Relaxed crystal structures

CuAlSe2 (I-42d), relaxed in r2SCAN+rVV10:
{"group": "I-42d", "cell": {"a": 5.571, "c": 11.011}, "sites": [["Cu", "4a", 0, 0, 0], ["Al", "4b", 0, 0, 0.5], ["Se", "8d", 0.2516, 0.25, 0.125]]}

ScAlCO (P63mc), relaxed in r2SCAN+rVV10:
{"group": "P6_3mc", "cell": {"a": 3.239, "c": 10.161}, "sites": [["Sc", "2b", "1/3", "2/3", 0], ["Al", "2a", 0, 0, 0.2169], ["C", "2b", "1/3", "2/3", 0.6381], ["O", "2a", 0, 0, 0.3934]]}

CuAlS2 (I-42d), relaxed in r2SCAN+rVV10:
{"group": "I-42d", "cell": {"a": 5.276, "c": 10.453}, "sites": [["Cu", "4a", 0, 0, 0], ["Al", "4b", 0, 0, 0.5], ["S", "8d", 0.2559, 0.25, 0.125]]}

CuAlSeS (I212121), relaxed in r2SCAN+rVV10:
{"group": "I2_12_12_1", "cell": {"a": 5.425, "b": 5.415, "c": 10.735}, "sites": [["Cu", "4c", 0, 0.25, 0.1395], ["Al", "4c", 0, 0.25, 0.6297], ["Se", "4b", 0.25, 0.4968, 0], ["S", "4a", 0.2607, 0, 0.25]]}

Cu2GaAlS4 (I-4), relaxed in r2SCAN+rVV10:
{"group": "I-4", "cell": {"a": 5.288, "c": 10.46}, "sites": [["Cu", "2a", 0, 0, 0], ["Cu", "2c", 0, 0.5, 0.25], ["Ga", "2b", 0, 0, 0.5], ["Al", "2d", 0, 0.5, 0.75], ["S", "8g", 0.2473, 0.252, 0.626]]}
